Relaxed structures: Pm-3m NbIr3(111) on P6/mmm TiB2(0001)

1 cell of NbIr3(111) on 3 of TiB2(0001), with [1-10] along [1-100]; the film is strained by −4.7% and −4.7% in the plane and +2.0% along its normal. The learned potential PET-MAD placed the film on the substrate, for up to three pairs of terminations. DFT then relaxed up to 6 Å on each side of the interface, with the rest of the substrate held and the rest of the film rigid, and the same atoms of each slab alone.

The interface (24 B, 18 Ir, 6 Nb and 12 Ti atoms), relaxed in r2SCAN+rVV10:
60
Lattice="0 5.2419 0 -4.5396 -2.621 0 0 0 38.4" pbc="T T F"
B -1.516 0.871 6.748
B -3.028 1.745 6.748
B -0.001 1.745 6.748
B -3.029 3.492 6.748
B -0.003 3.492 6.748
B -1.514 4.366 6.748
Ti -3.028 -0.002 8.244
Ti -1.515 2.619 8.244
Ti -0.002 5.24 8.244
B -1.514 0.873 9.882
B -3.027 1.746 9.882
B 0 1.746 9.882
B -3.027 3.494 9.882
B 0 3.494 9.882
B -1.513 4.367 9.882
Ti -3.026 0 11.483
Ti 0 0 11.483
Ti -1.513 2.621 11.483
B -3.026 -1.747 13.093
B -1.513 -0.874 13.093
B -1.513 0.874 13.093
B -3.026 1.747 13.093
B 0 1.747 13.093
B 0 3.495 13.093
Ti -3.029 0.002 14.694
Ti -0.007 0.001 14.696
Ti -1.515 2.622 14.7
B -3.038 -1.743 16.295
B -1.517 -0.868 16.323
B -1.516 0.874 16.322
B -3.038 1.747 16.296
B -0.014 1.748 16.326
B -0.012 3.499 16.325
Ti -1.609 2.626 17.838
Ti -3.035 0 17.872
Ti -4.475 2.627 17.923
Ir -2.87 -1.357 20.078
Ir -2.864 1.299 20.062
Ir -0.666 -0.037 20.334
Nb -0.565 2.586 20.431
Nb -3.623 2.583 22.433
Ir -3.596 -0.039 22.574
Ir -1.352 1.267 22.647
Ir -1.353 3.897 22.648
Ir -4.364 -1.355 24.863
Nb -2.103 -0.038 24.947
Ir -4.366 1.277 24.866
Ir -2.102 2.581 24.889
Ir -2.859 -1.35 27.18
Ir -0.589 -0.04 27.18
Ir -2.858 1.272 27.179
Nb -0.588 2.581 27.18
Ir -3.614 -0.041 29.454
Ir -1.346 1.269 29.456
Nb -3.616 2.58 29.505
Ir -1.345 3.89 29.456
Ir -4.364 -1.37 31.694
Nb -2.099 -0.045 31.743
Ir -4.361 1.28 31.697
Ir -2.12 2.576 31.696

The strained slab of Pm-3m NbIr3(111) alone (18 Ir and 6 Nb atoms), relaxed in r2SCAN+rVV10:
24
Lattice="0 5.2419 0 -4.5396 -2.621 0 0 0 25.6" pbc="T T F"
Ir -2.921 -1.339 7.077
Ir -0.628 -0.015 7.066
Ir -2.921 1.309 7.066
Nb -0.639 2.613 7.1
Nb -3.674 2.598 9.21
Ir -3.671 -0.02 9.37
Ir -1.405 1.287 9.375
Ir -1.403 3.912 9.37
Ir -4.426 -1.331 11.625
Ir -4.426 1.297 11.624
Ir -2.161 2.604 11.624
Nb -2.157 -0.016 11.665
Ir -2.916 -1.33 13.93
Ir -0.647 -0.02 13.93
Ir -2.916 1.292 13.93
Nb -0.645 2.601 13.93
Ir -3.672 -0.021 16.205
Ir -1.404 1.289 16.207
Ir -1.403 3.91 16.206
Nb -3.673 2.6 16.255
Ir -4.422 -1.35 18.444
Ir -4.418 1.3 18.447
Ir -2.178 2.596 18.446
Nb -2.157 -0.025 18.493

The interface (24 B, 18 Ir, 6 Nb and 12 Ti atoms), relaxed in r2SCAN+rVV10:
60
Lattice="0 5.2419 0 -4.5396 -2.621 0 0 0 38.4" pbc="T T F"
Ti -3.029 0 6.862
Ti -0.003 0 6.862
Ti -1.516 2.621 6.862
B -3.029 -1.748 8.434
B -1.516 -0.875 8.434
B -1.515 0.873 8.434
B -3.029 1.746 8.434
B -0.002 1.746 8.434
B -0.002 3.494 8.434
Ti -3.027 0 10.063
Ti -0.001 0 10.063
Ti -1.514 2.621 10.063
B -3.026 -1.747 11.656
B -1.513 -0.874 11.656
B -1.513 0.874 11.656
B -3.026 1.747 11.656
B 0 1.747 11.656
B 0 3.495 11.656
Ti -3.026 0 13.266
Ti 0 0 13.266
Ti -1.513 2.621 13.266
B -1.513 0.876 14.866
B -3.025 1.748 14.866
B -0.002 1.748 14.865
B -3.025 3.494 14.865
B -0.001 3.494 14.866
B -1.514 4.367 14.866
Ti 0 0.001 16.445
Ti -3.026 0.001 16.451
Ti -1.514 2.62 16.512
B -3.044 -1.741 18.056
B -4.526 -0.885 18.055
B -1.51 -0.856 18.057
B -4.526 0.885 18.057
B -1.51 0.856 18.057
B -3.043 1.742 18.057
Nb -1.513 2.622 19.75
Ir -3.78 -1.304 20.166
Ir -1.524 -0.002 20.166
Ir -3.78 1.3 20.166
Ir -2.271 1.309 22.392
Ir -0.012 2.615 22.394
Ir -2.27 3.918 22.394
Nb -0.004 5.235 22.358
Nb -3.031 -0.007 24.643
Ir -0.762 1.305 24.696
Ir -3.029 2.614 24.695
Ir -0.763 3.922 24.699
Ir -3.789 -1.319 26.98
Ir -1.519 -0.009 26.98
Ir -3.788 1.303 26.98
Nb -1.518 2.612 26.98
Ir -2.276 1.3 29.257
Ir -0.005 2.611 29.255
Ir -2.276 3.921 29.256
Nb -0.006 5.233 29.305
Nb -3.029 -0.013 31.543
Ir -0.754 1.282 31.494
Ir -3.05 2.607 31.496
Ir -0.751 3.932 31.497
